Crystal record: Pd2CuAuZn (Cmcm)

This crystal was built from Pd2Au2Zn (I4/mmm; itself a constructed crystal) by replacing 50% of the Au by Ag in an ordered pattern, then replacing Ag by Cu.

How was it computed?
Structure relaxed by r2SCAN in a DFT program. Relaxed separately: the hybrid HSE06, PBEsol and the machine-learned potential PET-OMat-S.

Computing times, on virtual CPUs of a shared AMD EPYC server
Method | k-points | One run
r2SCAN | 8×7×7 | 2 min on 1 CPU
PBEsol | 8×7×7 | 71 s on 1 CPU
HSE06 | 8×7×7 | 96 s on 12 CPUs
HSE12s | 8×7×7 | 1.7 min on 12 CPUs
PET-OMat-S | n/a | under 1 s on 1 CPU
One run is the wall time to compute the 10-atom cell from scratch, at fixed geometry with those k-points, plus any analysis of its bands, orbitals and charges, which differs between methods.

HSE06 tends to make a metal's bands too wide and its moments too large, so a GGA is often nearer to measurement. The density of states is a broadened average over interpolated bands, and can be 20% or more from the value at the Fermi level itself.

Where are the atoms?
Orthorhombic, Cmcm (No. 63), with a = 4.010 Å, b = 17.663 Å, c = 4.079 Å
Zn 4c (0, 0.2496, 3/4)
Pd 4c (0, 0.1583, 1/4), 4c (0, 0.3428, 1/4)
Cu 4c (0, 0.0525, 3/4)
Au 4c (0, 0.5508, 1/4)

What is known of its stability?
At 0 K, PBEsol finds no imaginary vibration at the zone centre.

What does the calculation predict?
Property | r2SCAN | HSE06 | PBEsol | PET-OMat-S
Formation energy (eV/atom) | −0.315 | −0.411 | −0.296 | −0.303
Volume per atom (Å³) | 14.45 | 14.69 | 14.14 | 14.88
Bulk modulus (GPa) | n/a | n/a | 175 | 142
Density of states at E_F (states/eV per atom) | 0.28 | 0.23 | 0.30 | n/a
Shear modulus (GPa) | n/a | n/a | 48 | 40
Debye temperature from elasticity (K) | n/a | n/a | 271 | 248
Highest phonon at Γ (cm⁻¹) | n/a | n/a | 233 | 218

It has no band gap in r2SCAN. It has none in HSE06 or HSE12s either.